Relaxed crystal structures

Cu2ZrTeI4 (I4/m), relaxed in r2SCAN+rVV10:
{"group": "I4/m", "cell": {"a": 9.417, "c": 5.554}, "sites": [["Zr", "2a", 0, 0, 0], ["Te", "2b", 0, 0, 0.5], ["Cu", "4d", 0, 0.5, 0.25], ["I", "8h", 0.1091, 0.2923, 0]]}

K2Cu2ZrS4 (C2/m), relaxed in r2SCAN+rVV10:
{"group": "C2/m", "cell": {"a": 13.839, "b": 3.779, "c": 7.413, "beta": 109.07}, "sites": [["Zr", "2a", 0, 0, 0], ["Cu", "4i", 0.6791, 0, 0.9867], ["K", "4i", 0.8644, 0, 0.4389], ["S", "4i", 0.196, 0, 0.1787], ["S", "4i", 0.4826, 0, 0.2296]]}

Cu2ZrOI4 (Immm), relaxed in r2SCAN+rVV10:
{"group": "Immm", "cell": {"a": 3.987, "b": 4.085, "c": 27.285}, "sites": [["Zr", "2a", 0, 0, 0], ["O", "2b", 0, 0.5, 0.5], ["Cu", "4i", 0, 0, 0.2512], ["I", "4j", 0.5, 0, 0.5773], ["I", "4j", 0.5, 0, 0.1876]]}

Cu2ZrSI4 (I4/m), relaxed in r2SCAN+rVV10:
{"group": "I4/m", "cell": {"a": 9.72, "c": 4.947}, "sites": [["Zr", "2a", 0, 0, 0], ["S", "2b", 0, 0, 0.5], ["Cu", "4d", 0, 0.5, 0.25], ["I", "8h", 0.1007, 0.2845, 0]]}

Cu2ZrSeI4 (I4), relaxed in r2SCAN+rVV10:
{"group": "I4", "cell": {"a": 9.567, "c": 5.206}, "sites": [["Zr", "2a", 0, 0, 0.02], ["Se", "2a", 0, 0, 0.4922], ["Cu", "4b", 0, 0.5, 0.2254], ["I", "8c", 0.1047, 0.2872, -0.0215]]}

Cu2ZrTeI4 (I4), relaxed in r2SCAN+rVV10:
{"group": "I4", "cell": {"a": 9.392, "c": 5.589}, "sites": [["Zr", "2a", 0, 0, 0.02], ["Te", "2a", 0, 0, 0.4984], ["Cu", "4b", 0, 0.5, 0.2345], ["I", "8c", 0.1092, 0.2923, -0.0134]]}

Cu2ZrTeI4 (I4), relaxed in PBEsol:
{"group": "I4", "cell": {"a": 9.311, "c": 5.529}, "sites": [["Zr", "2a", 0, 0, 0.02], ["Te", "2a", 0, 0, 0.5069], ["Cu", "4b", 0, 0.5, 0.2459], ["I", "8c", 0.1105, 0.2923, -0.0028]]}
